Relaxed structures: I-42m Cu2CdSiTe4(001) on P42/mnm GeO2(100)

2 cells of Cu2CdSiTe4(001) on 6 of GeO2(100), with [110] along [001]; the film is strained by +1.7% and −0.3% in the plane and −0.9% along its normal. The learned potential PET-MAD placed the film on the substrate, for up to three pairs of terminations. DFT then relaxed up to 6 Å on each side of the interface, with the rest of the substrate held and the rest of the film rigid, and the same atoms of each slab alone.

The interface (8 Cd, 16 Cu, 48 Ge, 96 O, 8 Si and 32 Te atoms), relaxed in r2SCAN+rVV10:
208
Lattice="8.6258 0 0 0 8.7991 0 0 0 53.76" pbc="T T F"
O 2.874 1.603 6.702
O 5.75 1.603 6.702
O 8.625 1.603 6.702
O 2.874 6.002 6.702
O 5.75 6.002 6.702
O 8.625 6.002 6.702
Ge 1.437 2.125 7.674
Ge 4.312 2.125 7.674
Ge 7.187 2.125 7.674
Ge 1.437 6.524 7.674
Ge 4.312 6.524 7.674
Ge 7.187 6.524 7.674
O 0 3.203 8.445
O 2.876 3.203 8.445
O 5.751 3.203 8.445
O 0 7.603 8.445
O 2.876 7.603 8.445
O 5.751 7.603 8.445
O 1.438 0.923 9.059
O 4.313 0.923 9.059
O 7.188 0.923 9.059
O 1.438 5.323 9.059
O 4.313 5.323 9.059
O 7.188 5.323 9.059
Ge 0 0.002 9.873
Ge 2.875 0.002 9.873
Ge 5.751 0.002 9.873
Ge 0 4.402 9.873
Ge 2.875 4.402 9.873
Ge 5.751 4.402 9.873
O 1.438 3.545 10.717
O 4.313 3.545 10.717
O 7.189 3.545 10.717
O 1.438 7.944 10.717
O 4.313 7.944 10.717
O 7.189 7.944 10.717
O 0 1.345 11.225
O 2.875 1.345 11.225
O 5.751 1.345 11.225
O 0 5.744 11.225
O 2.875 5.744 11.225
O 5.751 5.744 11.225
Ge 1.438 2.2 12.076
Ge 4.313 2.2 12.076
Ge 7.188 2.2 12.076
Ge 1.438 6.599 12.076
Ge 4.313 6.599 12.076
Ge 7.188 6.599 12.076
O 0 3.055 12.931
O 2.875 3.055 12.931
O 5.751 3.055 12.931
O 0 7.455 12.931
O 2.875 7.455 12.931
O 5.751 7.455 12.931
O 1.438 0.856 13.42
O 4.313 0.856 13.42
O 7.188 0.856 13.42
O 1.438 5.255 13.42
O 4.313 5.255 13.42
O 7.188 5.255 13.42
Ge 0 0 14.275
Ge 2.875 0 14.275
Ge 5.751 0 14.275
Ge 0 4.4 14.275
Ge 2.875 4.4 14.275
Ge 5.751 4.4 14.275
O 1.438 3.544 15.131
O 4.313 3.544 15.131
O 7.188 3.544 15.131
O 1.438 7.943 15.131
O 4.313 7.943 15.131
O 7.188 7.943 15.131
O 0 1.344 15.62
O 2.875 1.344 15.62
O 5.751 1.344 15.62
O 0 5.744 15.62
O 2.875 5.744 15.62
O 5.751 5.744 15.62
Ge 1.438 2.2 16.475
Ge 4.313 2.2 16.475
Ge 7.188 2.2 16.475
Ge 1.438 6.599 16.475
Ge 4.313 6.599 16.475
Ge 7.188 6.599 16.475
O 0 3.055 17.331
O 2.875 3.055 17.331
O 5.751 3.055 17.331
O 0 7.455 17.331
O 2.875 7.455 17.331
O 5.751 7.455 17.331
O 1.438 0.856 17.819
O 4.313 0.856 17.819
O 7.188 0.856 17.819
O 1.438 5.255 17.819
O 4.313 5.255 17.819
O 7.188 5.255 17.819
Ge 0 0 18.675
Ge 2.875 0 18.675
Ge 5.751 0 18.675
Ge 0 4.4 18.675
Ge 2.875 4.4 18.675
Ge 5.751 4.4 18.675
O 1.434 3.545 19.525
O 4.308 3.54 19.512
O 7.19 3.541 19.521
O 1.434 7.937 19.522
O 4.318 7.933 19.515
O 7.194 7.938 19.523
O 0.001 1.339 20.048
O 2.862 1.336 20.035
O 5.754 1.337 20.029
O 2.877 5.738 20.03
O 5.763 5.733 20.04
O 8.619 5.736 20.046
Ge 1.425 2.215 20.887
Ge 4.306 2.202 20.854
Ge 7.188 2.21 20.878
Ge 1.441 6.596 20.876
Ge 4.323 6.607 20.867
Ge 7.195 6.601 20.891
O 2.866 3.119 21.674
O 5.736 3.128 21.657
O 8.614 3.133 21.711
O 0.011 7.519 21.707
O 2.88 7.53 21.665
O 5.772 7.525 21.682
O 1.444 0.988 22.332
O 4.324 1.014 22.289
O 7.195 0.993 22.301
O 1.44 5.41 22.321
O 4.303 5.398 22.279
O 7.171 5.389 22.365
Ge 2.84 4.334 23.044
Ge 5.701 4.329 23.028
Ge 2.924 8.744 23.031
Ge 8.593 4.322 23.15
Ge 0.031 8.729 23.087
Ge 5.792 8.738 23.07
O 4.348 8.08 23.924
O 7.076 3.617 23.995
O 1.44 3.715 24.012
O 4.275 3.78 24.008
O 1.517 8.118 24.043
O 7.229 8.161 24.049
Cu 6.655 2.091 25.399
Cu 1.922 6.677 25.531
Te 4.334 1.558 26.076
Te 8.292 5.839 26.1
Te 0.36 1.784 26.222
Te 4.296 6.247 26.166
Si 4.406 8.307 27.647
Si 0.077 3.847 27.667
Cd 4.361 3.884 27.718
Cd 0.062 8.209 27.71
Te 2.033 3.896 29.316
Te 6.718 3.873 29.293
Te 2.425 8.294 29.286
Te 6.362 8.278 29.296
Cu 2.225 1.683 30.615
Cu 6.54 1.688 30.606
Cu 2.227 6.087 30.606
Cu 6.538 6.082 30.615
Te 0.067 1.495 31.977
Te 4.385 1.873 31.973
Te 4.38 5.895 31.977
Te 0.072 6.272 31.973
Cd 0.062 3.885 33.534
Si 4.381 3.884 33.541
Si 0.068 8.283 33.541
Cd 4.375 8.284 33.534
Te 2.399 3.885 35.133
Te 6.358 3.885 35.142
Te 2.045 8.284 35.142
Te 6.712 8.285 35.133
Cu 2.227 1.688 36.449
Cu 6.54 6.087 36.449
Cu 6.538 1.683 36.457
Cu 2.225 6.082 36.457
Te 4.38 1.495 37.82
Te 0.072 1.873 37.815
Te 0.067 5.895 37.82
Te 4.385 6.272 37.815
Si 0.068 3.884 39.384
Cd 4.375 3.885 39.377
Cd 0.062 8.284 39.377
Si 4.381 8.283 39.384
Te 2.045 3.885 40.984
Te 6.712 3.885 40.975
Te 2.399 8.285 40.975
Te 6.358 8.284 40.984
Cu 2.225 1.683 42.3
Cu 6.54 1.688 42.291
Cu 2.227 6.087 42.291
Cu 6.538 6.082 42.3
Te 0.078 1.513 43.654
Te 4.371 1.863 43.653
Te 4.391 5.913 43.654
Te 0.058 6.263 43.653
Si 4.378 3.886 45.208
Si 0.065 8.286 45.208
Cd 0.061 3.887 45.276
Cd 4.374 8.287 45.276
Cu 2.2 1.701 46.831
Te 6.306 3.685 46.843
Te 2.444 4.111 46.837
Cu 6.513 6.1 46.831
Te 1.993 8.085 46.843
Te 6.757 8.51 46.837

The strained slab of I-42m Cu2CdSiTe4(001) alone (8 Cd, 16 Cu, 8 Si and 32 Te atoms), relaxed in r2SCAN+rVV10:
64
Lattice="8.6258 0 0 0 8.7991 0 0 0 34.56" pbc="T T F"
Te 4.146 1.623 6.896
Cu 6.54 1.873 6.864
Te 0.309 2.111 6.893
Te 8.459 6.022 6.896
Cu 2.227 6.273 6.864
Te 4.622 6.51 6.893
Cd 4.381 4.068 8.425
Cd 0.069 8.467 8.426
Si 0.071 4.066 8.524
Si 4.385 8.465 8.524
Te 2.071 4.079 10.107
Te 6.695 4.054 10.104
Te 2.382 8.454 10.104
Te 6.384 8.478 10.107
Cu 2.223 1.864 11.42
Cu 6.539 1.869 11.412
Cu 2.226 6.268 11.412
Cu 6.536 6.264 11.42
Te 0.066 1.677 12.783
Te 4.384 2.054 12.778
Te 4.379 6.076 12.783
Te 0.071 6.454 12.778
Cd 0.061 4.066 14.34
Si 4.38 4.065 14.347
Si 0.067 8.465 14.347
Cd 4.374 8.466 14.34
Te 2.397 4.066 15.939
Te 6.356 4.066 15.947
Te 2.044 8.466 15.947
Te 6.71 8.466 15.939
Cu 2.226 1.869 17.255
Cu 6.536 1.864 17.263
Cu 2.223 6.264 17.263
Cu 6.539 6.268 17.255
Te 4.379 1.677 18.626
Te 0.071 2.054 18.621
Te 0.066 6.076 18.626
Te 4.384 6.454 18.621
Si 0.067 4.065 20.189
Cd 4.374 4.066 20.182
Cd 0.061 8.466 20.182
Si 4.38 8.465 20.189
Te 2.044 4.066 21.79
Te 6.71 4.066 21.781
Te 2.397 8.466 21.781
Te 6.356 8.466 21.79
Cu 2.223 1.864 23.105
Cu 6.539 1.869 23.097
Cu 2.226 6.268 23.097
Cu 6.536 6.264 23.105
Te 0.077 1.695 24.46
Te 4.37 2.044 24.459
Te 4.39 6.094 24.46
Te 0.057 6.444 24.459
Si 4.377 4.068 26.014
Si 0.064 8.467 26.014
Cd 0.06 4.068 26.082
Cd 4.373 8.468 26.082
Cu 2.199 1.882 27.637
Te 6.305 3.866 27.649
Te 2.443 4.292 27.643
Cu 6.511 6.282 27.637
Te 1.992 8.266 27.649
Te 6.756 8.691 27.643
